Relaxed structures: R-3m Bi2Se3(0001) on Pnma Bi2S3(100)

6 cells of Bi2Se3(0001) on 2 of Bi2S3(100), with [1-210] along [010]; the film is strained by +3.0% and −3.9% in the plane and +0.7% along its normal. The learned potential PET-MAD placed the film on the substrate, for up to three pairs of terminations. DFT then relaxed up to 6 Å on each side of the interface, with the rest of the substrate held and the rest of the film rigid, and the same atoms of each slab alone.

The interface (68 Bi, 48 S and 54 Se atoms), relaxed in r2SCAN+rVV10:
170
Lattice="3.9862 0 0 0 22.2035 0 0 0 64.8" pbc="T T F"
S 0.989 2.112 6.856
S 0.989 13.214 6.856
Bi 2.981 0.486 7.614
Bi 2.981 11.587 7.614
S 2.98 5.05 7.814
S 2.98 16.152 7.814
S 0.99 9.658 8.835
S 0.99 20.76 8.835
Bi 0.987 3.841 9.028
Bi 0.987 14.943 9.028
Bi 2.984 7.551 9.602
Bi 2.984 18.653 9.602
S 2.982 1.465 9.959
S 2.982 12.567 9.959
S 0.989 6.193 10.784
S 0.989 17.295 10.784
Bi 0.99 10.809 11.189
Bi 0.99 21.911 11.189
S 2.984 9.006 11.834
S 2.984 20.107 11.834
S 0.997 3.408 12.648
S 0.997 14.509 12.648
Bi 2.99 5.189 13.261
Bi 2.99 16.29 13.261
S 2.99 0.631 13.698
S 2.99 11.733 13.698
S 0.997 6.979 14.529
S 0.997 18.081 14.529
Bi 0.997 1.936 14.92
Bi 0.997 13.037 14.92
Bi 2.99 9.166 15.252
Bi 2.99 20.268 15.252
S 2.99 4.123 15.643
S 2.99 15.225 15.643
S 0.997 10.471 16.475
S 0.997 21.572 16.475
Bi 0.997 5.913 16.911
Bi 0.997 17.015 16.911
S 2.99 7.694 17.524
S 2.99 18.796 17.524
S 0.997 2.143 18.337
S 0.997 13.245 18.337
Bi 2.99 0.362 18.951
Bi 2.99 11.464 18.951
S 2.99 4.92 19.387
S 2.99 16.021 19.387
S 0.997 9.674 20.219
S 0.997 20.775 20.219
Bi 0.997 3.615 20.61
Bi 0.997 14.717 20.61
Bi 2.99 7.487 20.942
Bi 2.99 18.588 20.942
S 2.99 1.428 21.333
S 2.99 12.53 21.333
S 0.997 6.182 22.164
S 0.997 17.284 22.164
Bi 0.997 10.739 22.601
Bi 0.997 21.841 22.601
S 2.99 8.958 23.214
S 2.99 20.06 23.214
S 1.027 3.451 23.958
S 1.007 14.527 24.081
Bi 3.03 5.259 24.601
Bi 3.004 16.339 24.705
S 3.016 0.665 24.99
S 3.001 11.74 25.132
S 1.024 7.003 25.835
S 1.005 18.114 25.899
Bi 1.022 1.984 26.184
Bi 1.008 13.081 26.309
Bi 3.008 20.493 26.707
Bi 3.008 9.33 26.839
S 3.021 4.068 26.962
S 2.997 15.241 27.094
S 1.014 21.734 27.929
S 1.014 10.54 28.087
Bi 1.026 5.912 28.155
Bi 1.003 17.167 28.272
S 3.02 7.55 28.915
S 2.991 18.878 28.892
Se 2.785 2.09 31.367
Se 2.775 9.577 31.419
Se 0.783 13.192 31.383
Se 0.801 20.602 31.404
Se 0.801 5.761 31.488
Se 2.776 16.804 31.467
Bi 0.796 0.787 32.927
Bi 2.785 4.46 33.014
Bi 0.782 8.275 32.985
Bi 2.773 11.916 32.954
Bi 0.789 15.547 33.031
Bi 2.791 19.329 32.971
Se 0.799 3.186 34.939
Se 2.781 6.912 34.91
Se 0.785 10.591 34.911
Se 0.793 18.008 34.923
Se 2.784 21.691 34.892
Se 2.776 14.306 34.971
Bi 2.784 1.859 36.87
Bi 0.791 5.559 36.87
Bi 2.784 9.26 36.87
Bi 0.791 12.96 36.87
Bi 2.784 16.661 36.87
Bi 0.791 20.361 36.87
Se 0.79 0.594 38.437
Se 2.783 4.294 38.437
Se 0.79 7.995 38.437
Se 2.783 11.695 38.437
Se 0.79 15.396 38.437
Se 2.783 19.097 38.437
Se 0.794 3.171 41.206
Se 2.787 6.871 41.206
Se 0.794 10.572 41.206
Se 2.787 14.272 41.206
Se 0.794 17.973 41.206
Se 2.787 21.674 41.206
Bi 2.789 1.904 42.772
Bi 0.796 5.605 42.772
Bi 2.789 9.305 42.772
Bi 0.796 13.006 42.772
Bi 2.789 16.706 42.772
Bi 0.796 20.407 42.772
Se 0.792 0.647 44.718
Se 2.785 4.348 44.718
Se 0.792 8.048 44.718
Se 2.785 11.749 44.718
Se 0.792 15.45 44.718
Se 2.785 19.15 44.718
Bi 0.791 3.092 46.668
Bi 2.784 6.793 46.668
Bi 0.791 10.493 46.668
Bi 2.784 14.194 46.668
Bi 0.791 17.895 46.668
Bi 2.784 21.595 46.668
Se 2.783 1.827 48.236
Se 0.79 5.528 48.236
Se 2.783 9.228 48.236
Se 0.79 12.929 48.236
Se 2.783 16.63 48.236
Se 0.79 20.33 48.236
Se 0.794 0.704 51.005
Se 2.787 4.404 51.005
Se 0.794 8.105 51.005
Se 2.787 11.805 51.005
Se 0.794 15.506 51.005
Se 2.787 19.206 51.005
Bi 0.796 3.138 52.57
Bi 2.789 6.838 52.57
Bi 0.796 10.539 52.57
Bi 2.789 14.239 52.57
Bi 0.796 17.94 52.57
Bi 2.789 21.641 52.57
Se 2.789 1.826 54.491
Se 0.796 5.527 54.491
Se 2.789 9.227 54.491
Se 0.796 12.928 54.491
Se 2.789 16.628 54.491
Se 0.796 20.329 54.491
Bi 0.795 0.518 56.435
Bi 2.788 4.219 56.435
Bi 0.795 7.919 56.435
Bi 2.788 11.62 56.435
Bi 0.795 15.32 56.435
Bi 2.788 19.021 56.435
Se 0.794 2.946 57.985
Se 2.788 6.647 57.985
Se 0.794 10.348 57.985
Se 2.788 14.048 57.985
Se 0.794 17.749 57.985
Se 2.788 21.449 57.985

The strained slab of R-3m Bi2Se3(0001) alone (36 Bi and 54 Se atoms), relaxed in r2SCAN+rVV10:
90
Lattice="3.9862 0 0 0 22.2035 0 0 0 40.32" pbc="T T F"
Se 2.779 2.099 6.869
Se 0.786 5.8 6.871
Se 2.778 9.502 6.869
Se 0.785 13.201 6.868
Se 2.779 16.902 6.872
Se 0.786 20.604 6.868
Bi 0.786 0.82 8.429
Bi 2.779 4.519 8.429
Bi 0.786 8.222 8.428
Bi 2.779 11.922 8.428
Bi 0.786 15.62 8.43
Bi 2.779 19.325 8.428
Se 0.786 3.21 10.373
Se 2.778 6.911 10.371
Se 0.785 10.612 10.372
Se 2.779 14.312 10.373
Se 0.786 18.013 10.37
Se 2.779 21.714 10.372
Bi 2.78 1.882 12.313
Bi 0.786 5.583 12.313
Bi 2.78 9.284 12.313
Bi 0.786 12.984 12.313
Bi 2.78 16.685 12.313
Bi 0.786 20.385 12.313
Se 0.785 0.618 13.881
Se 2.778 4.318 13.881
Se 0.785 8.019 13.881
Se 2.778 11.719 13.881
Se 0.785 15.42 13.881
Se 2.778 19.12 13.881
Se 0.79 3.194 16.65
Se 2.783 6.895 16.65
Se 0.79 10.596 16.65
Se 2.783 14.296 16.65
Se 0.79 17.997 16.65
Se 2.783 21.697 16.65
Bi 2.785 1.928 18.215
Bi 0.792 5.628 18.215
Bi 2.785 9.329 18.215
Bi 0.792 13.03 18.215
Bi 2.785 16.73 18.215
Bi 0.792 20.431 18.215
Se 0.788 0.671 20.162
Se 2.781 4.372 20.162
Se 0.788 8.072 20.162
Se 2.781 11.773 20.162
Se 0.788 15.473 20.162
Se 2.781 19.174 20.162
Bi 0.786 3.116 22.112
Bi 2.78 6.816 22.112
Bi 0.786 10.517 22.112
Bi 2.78 14.218 22.112
Bi 0.786 17.918 22.112
Bi 2.78 21.619 22.112
Se 2.778 1.851 23.679
Se 0.785 5.552 23.679
Se 2.778 9.252 23.679
Se 0.785 12.953 23.679
Se 2.778 16.653 23.679
Se 0.785 20.354 23.679
Se 0.79 0.727 26.448
Se 2.783 4.428 26.448
Se 0.79 8.129 26.448
Se 2.783 11.829 26.448
Se 0.79 15.53 26.448
Se 2.783 19.23 26.448
Bi 0.792 3.162 28.014
Bi 2.785 6.862 28.014
Bi 0.792 10.563 28.014
Bi 2.785 14.263 28.014
Bi 0.792 17.964 28.014
Bi 2.785 21.664 28.014
Se 2.785 1.85 29.935
Se 0.792 5.551 29.935
Se 2.785 9.251 29.935
Se 0.792 12.952 29.935
Se 2.785 16.652 29.935
Se 0.792 20.353 29.935
Bi 0.79 0.542 31.878
Bi 2.783 4.243 31.878
Bi 0.79 7.943 31.878
Bi 2.783 11.644 31.878
Bi 0.79 15.344 31.878
Bi 2.783 19.045 31.878
Se 0.79 2.97 33.428
Se 2.783 6.671 33.428
Se 0.79 10.371 33.428
Se 2.783 14.072 33.428
Se 0.79 17.773 33.428
Se 2.783 21.473 33.428
